Relaxed surfaces of CaGaAlSe4 (Ama2)

Miller indices refer to the conventional cell with roughly a = 10.6 Å, b = 10.6 Å, c = 6.2 Å. A slab's termination, or an adsorbate's site, needn't be the most stable one. Unless it was free, the lattice is the bulk crystal's, which may come from another functional.

A (110) slab (6 Al, 6 Ca, 6 Ga and 24 Se atoms), relaxed in r2SCAN+rVV10:
42
Lattice="6.2285 0 0 0 14.9624 0 0 0 25.1221" pbc="T T F"
Se 5.009 1.378 7.432
Se 4.303 8.843 7.437
Se 1.862 13.561 7.43
Se 1.282 6.065 7.452
Al 3.343 0.1 8.588
Ga 6.003 7.581 8.588
Al 2.883 7.357 8.697
Ga 0.234 14.845 8.674
Ca 6.221 3.729 9.031
Ca 3.111 11.219 9.041
Se 1.742 1.315 9.944
Se 4.563 6.169 9.976
Se 1.395 8.778 9.97
Se 4.765 13.663 9.968
Se 4.731 2.407 11.319
Se 1.379 5.078 11.329
Se 4.637 9.906 11.296
Se 1.711 12.583 11.314
Ga 3.123 3.844 12.416
Al 6.222 11.337 12.401
Ca 3.219 0.016 12.561
Ca 6.114 7.497 12.561
Al 6.222 3.658 12.721
Ga 3.123 11.15 12.706
Se 1.711 2.412 13.808
Se 4.637 5.089 13.826
Se 1.379 9.916 13.793
Se 4.731 12.587 13.803
Se 4.563 8.826 15.146
Se 4.765 1.332 15.154
Se 1.395 6.217 15.152
Se 1.742 13.68 15.178
Ca 3.111 3.775 16.081
Ca 6.221 11.265 16.091
Ga 0.234 0.15 16.448
Al 2.883 7.638 16.425
Ga 6.003 7.413 16.534
Al 3.343 14.895 16.534
Se 1.862 1.433 17.692
Se 4.303 6.152 17.685
Se 1.282 8.93 17.67
Se 5.009 13.616 17.69
